Relaxed structures from a DFT study of these cases:
- the reaction C5H13O3Si* + H* → C5H14O3Si at a full inhibitor layer of trimethoxy(propyl)silane (bound by Si(nPr)(OMe)3 + H* → SiC5H13O2* + CH4O; 2.5 per nm²) on amorphous HfO2 with 6.7 OH per nm²
- the reaction C5H13O2Si* + H* → C3H8 + C2H6O2Si* at a full inhibitor layer of trimethoxy(propyl)silane (bound by Si(nPr)(OMe)3 + H* → SiC5H13O2* + CH4O; 2.5 per nm²) on amorphous HfO2 with 6.7 OH per nm²

They can include metastable forms and reference structures, such as a clean host or a free molecule. Learned potentials proposed many of the starting structures, and made any amorphous part.

A slab (C10H36Hf28O66Si2), relaxed in r2SCAN+rVV10 with the first 49 atoms held:
142
Lattice="11.0452 0 0 -0.3012 10.8186 0 0 0 32.5" pbc="T T F"
H 3.936 6.808 6
O 4.147 7.473 6.655
H 0.503 1.544 7.021
H 2.618 3.776 7.005
O 1.034 0.885 7.479
O 1.971 3.436 7.627
H 6.892 8.544 7.691
O 1.544 9.102 7.869
O 9.528 8.735 8.066
Hf 3.057 7.979 8.209
H 4.377 10.627 8.22
O 2.018 6.307 8.3
O 4.565 9.685 8.312
O 6.901 8.257 8.61
Hf -0.088 9.996 8.559
O 10.165 4.413 8.75
Hf 2.333 1.742 8.914
O 4.261 1.958 8.916
Hf 1.026 4.792 8.981
H 6.879 6.044 8.958
O 9.872 0.572 9.287
O 6.962 5.309 9.578
O 7.571 2.533 9.751
Hf 8.725 8.243 9.782
O 1.72 0.124 9.932
Hf 5.617 9.168 10.042
O 1.548 3.061 10.13
Hf 8.717 4.309 10.109
O 3.958 7.954 10.117
Hf 5.618 2.347 10.356
O 9.403 6.454 10.389
O 10.53 9.066 10.431
O 5.564 0.263 10.567
Hf 8.797 1.012 10.78
O 7.66 9.826 10.836
O 0.983 5.385 10.872
O 5.046 4.194 10.951
O 6.887 7.56 10.973
O 9.74 2.813 11.216
Hf 6.206 5.764 11.69
O 1.466 8.172 11.661
Hf 0.733 10.249 11.7
Hf -0.152 6.857 11.828
Hf 0.517 3.438 11.92
O 7.726 4.499 11.956
O 4.279 2.079 12.061
O 6.846 1.814 12.203
Hf 3.387 7.977 12.179
O 5.192 9.052 12.168
O 9.93 0.142 12.284
O 0.952 1.455 12.329
O 4.187 6.122 12.307
Hf 5.166 0.318 12.638
O 10.308 5.03 12.607
O 2.796 10.179 12.559
Hf 7.387 8.705 12.737
Hf 4.037 4.013 12.794
O 9.418 8.07 12.773
O 2.097 3.738 13.145
O 6.736 6.887 13.479
O 6.684 10.46 13.482
Hf 7.435 3.155 13.642
O 5.736 4.242 13.742
O 0.454 9.891 13.73
O 0.407 6.862 13.909
Hf 10.776 1.057 13.985
O 3.047 8.112 14.234
O 8.86 1.741 14.252
O -0.062 3.146 14.257
O 4.435 0.202 14.542
Hf 10.248 5.145 14.589
O 3.24 5.181 14.737
Hf 10.159 8.58 14.731
Hf 2.272 10.076 14.711
O 8.313 4.681 14.807
O 8.009 8.795 14.775
Hf 7.942 0.125 15.119
O 1.588 1.212 15.065
O 6.587 1.851 15.146
Hf 1.878 3.277 15.141
O 3.922 2.794 15.207
Hf 7.406 6.699 15.382
Hf 1.966 6.798 15.355
O 9.668 10.528 15.42
O 9.463 6.833 15.629
O 0.827 5.047 15.796
O 1.016 8.544 15.856
Hf 4.991 1.273 16.167
Hf 4.426 4.644 16.265
O 6.132 5.524 16.365
O 6.275 10.621 16.638
O 3.022 10.506 16.665
O 6.646 8.035 16.792
H 6.281 9.621 16.815
O 3.36 6.438 16.941
H 0.439 1.596 17.11
H 10.396 3.017 17.097
O 2.61 3.697 17.197
H 6.333 3.342 17.348
O 5.41 3.06 17.369
H 6.057 7.564 17.387
H 3.664 7.182 17.485
C 10.876 2.262 17.734
H -0.045 6.526 17.854
H 0.197 9.92 17.882
H 10.087 1.656 18.186
Si 3.17 10.265 18.236
O 4.615 0.66 18.442
O 3.867 8.8 18.534
Si 1.862 3.89 18.641
H 10.328 5.053 18.575
C -0.009 5.874 18.73
O 0.594 2.851 18.766
H 0.787 8.612 18.859
C 0.493 9.666 18.902
O 1.307 5.398 18.954
H 1.72 0.776 19.267
C 1.695 10.534 19.309
H 6.148 1.636 19.371
H 4.568 4.939 19.39
H 5.978 10.676 19.381
C 5.596 0.704 19.478
H 9.489 9.264 19.496
H 10.719 6.444 19.607
H 3.614 2.595 19.696
C 3.849 8.188 19.827
C 10.355 9.83 19.847
H 10.367 0.062 19.927
H 4.659 7.459 19.863
C 3.068 3.495 19.995
H 2.899 7.672 19.989
C 4.059 4.617 20.309
H 1.959 10.34 20.358
H 5.109 0.692 20.457
H 4.009 8.92 20.621
H 3.504 5.487 20.667
H 2.506 3.239 20.9
H 10.603 9.482 20.854
H 5.704 3.375 20.978
C 5.111 4.22 21.337
H 5.8 5.04 21.554
H 4.64 3.919 22.276

A molecule (C5H14O3Si), relaxed in r2SCAN+rVV10:
23
C5H14O3Si
H -0.554 -1.535 -2.112
O -1.13 -1.297 -1.384
Si -0.4 -0.698 -0.048
C 0.076 2.508 -1.119
C -1.273 1.971 -0.656
C -1.158 0.916 0.452
H -0.044 3.272 -1.888
H 0.62 2.96 -0.285
H 0.702 1.713 -1.529
H -1.886 2.805 -0.297
H -1.809 1.543 -1.508
H -0.599 1.322 1.303
H -2.151 0.673 0.846
C -0.216 -3.046 1.221
O -0.611 -1.683 1.239
H -0.782 -3.607 0.472
H -0.416 -3.47 2.204
H 0.852 -3.149 1.003
C 2.191 -0.221 0.459
O 1.191 -0.637 -0.458
H 2.203 0.869 0.554
H 2.034 -0.658 1.45
H 3.16 -0.548 0.081

A slab (C12H42Hf28O69Si3), relaxed in r2SCAN+rVV10 with the first 49 atoms held:
154
Lattice="11.0452 0 0 -0.3012 10.8186 0 0 0 32.5" pbc="T T F"
H 3.936 6.808 6
O 4.147 7.473 6.655
H 0.503 1.544 7.021
H 2.618 3.776 7.005
O 1.034 0.885 7.479
O 1.971 3.436 7.627
H 6.892 8.544 7.691
O 1.544 9.102 7.869
O 9.528 8.735 8.066
Hf 3.057 7.979 8.209
H 4.377 10.627 8.22
O 2.018 6.307 8.3
O 4.565 9.685 8.312
O 6.901 8.257 8.61
Hf -0.088 9.996 8.559
O 10.165 4.413 8.75
Hf 2.333 1.742 8.914
O 4.261 1.958 8.916
Hf 1.026 4.792 8.981
H 6.879 6.044 8.958
O 9.872 0.572 9.287
O 6.962 5.309 9.578
O 7.571 2.533 9.751
Hf 8.725 8.243 9.782
O 1.72 0.124 9.932
Hf 5.617 9.168 10.042
O 1.548 3.061 10.13
Hf 8.717 4.309 10.109
O 3.958 7.954 10.117
Hf 5.618 2.347 10.356
O 9.403 6.454 10.389
O 10.53 9.066 10.431
O 5.564 0.263 10.567
Hf 8.797 1.012 10.78
O 7.66 9.826 10.836
O 0.983 5.385 10.872
O 5.046 4.194 10.951
O 6.887 7.56 10.973
O 9.74 2.813 11.216
Hf 6.206 5.764 11.69
O 1.466 8.172 11.661
Hf 0.733 10.249 11.7
Hf -0.152 6.857 11.828
Hf 0.517 3.438 11.92
O 7.726 4.499 11.956
O 4.279 2.079 12.061
O 6.846 1.814 12.203
Hf 3.387 7.977 12.179
O 5.192 9.052 12.168
O 9.976 0.185 12.261
O 1.009 1.497 12.369
O 4.187 6.129 12.367
O 10.273 5.036 12.572
O 2.786 10.194 12.552
Hf 5.127 0.297 12.655
Hf 7.38 8.696 12.745
Hf 4.025 3.938 12.843
O 9.399 8.125 12.811
O 2.05 4.041 13.161
O 6.803 6.861 13.456
O 6.709 10.461 13.485
Hf 7.475 3.148 13.578
O 5.801 4.318 13.623
O 0.459 9.923 13.735
O 0.394 6.883 13.88
Hf 10.793 1.076 13.998
O -0.045 3.166 14.219
O 3.04 8.121 14.236
O 8.867 1.768 14.294
Hf 10.264 5.168 14.546
O 4.453 0.065 14.555
Hf 10.175 8.614 14.744
O 3.803 2.716 14.771
O 8.289 4.765 14.802
Hf 2.262 10.107 14.777
H 5.728 5.012 14.897
O 7.883 8.724 14.921
O 6.538 1.913 15.013
Hf 7.872 0.18 15.139
O 1.535 1.211 15.144
Hf 1.888 3.349 15.14
O 3.255 5.145 15.157
Hf 7.492 6.661 15.338
Hf 1.963 6.795 15.345
O 9.588 10.517 15.369
O 9.517 6.85 15.594
O 0.774 5.091 15.772
O 5.831 5.491 15.812
O 1.008 8.609 15.837
Hf 4.878 1.513 16.02
O 6.506 0.057 16.709
H 4.841 7.897 16.677
O 3.123 10.738 16.817
H 10.635 1.971 16.885
Hf 4.249 4.815 16.945
H 9.939 3.616 16.992
O 5.769 8.009 16.956
H 5.983 9.979 17.009
O 3.113 6.783 17.059
O 4.964 3.021 17.3
O 2.339 3.681 17.271
H -0.238 10.163 17.433
C 10.205 2.72 17.562
O 7.642 6.61 17.615
H 3.02 7.449 17.768
H 9.615 6.095 17.869
H 9.285 2.308 17.985
Si 6.154 7.044 18.252
C 8.683 6.042 18.429
Si 2.805 10.457 18.384
O 5.187 5.816 18.497
H 0.232 8.837 18.452
C -0.056 9.894 18.474
O 0.053 3.007 18.616
Si 1.443 3.875 18.622
H 8.44 5.004 18.667
O 3.232 8.87 18.707
O 1.063 5.477 18.768
H 8.873 9.5 18.835
H 1.141 0.992 18.877
C 1.088 10.755 19.014
H 5.962 1.268 19.134
H 9.706 0.298 19.313
H 8.774 6.629 19.343
C 9.702 10.065 19.273
O 4.033 0.57 19.355
H 5.536 10.335 19.432
O 6.433 7.96 19.556
C 5.414 0.495 19.675
H 3.064 2.512 19.761
H 0.201 6.976 19.854
C 0.534 5.946 19.995
C 2.411 3.322 20.105
H 3.499 7.384 20.086
C 3.137 8.413 20.055
H 1.165 10.629 20.105
H 10.725 5.343 20.326
H 9.826 9.726 20.307
H 3.094 4.135 20.392
H 2.101 8.436 20.404
H 5.524 0.672 20.749
H 3.747 9.033 20.718
H 1.29 5.93 20.788
C 6.376 7.532 20.91
H 0.853 2.136 21.012
H 5.782 6.622 21.016
C 1.629 2.836 21.332
H 7.387 7.347 21.283
H 5.927 8.328 21.505
H 1.103 3.671 21.807
H 3.029 1.292 21.896
C 2.537 2.155 22.351
H 3.321 2.835 22.695
H 1.98 1.812 23.226
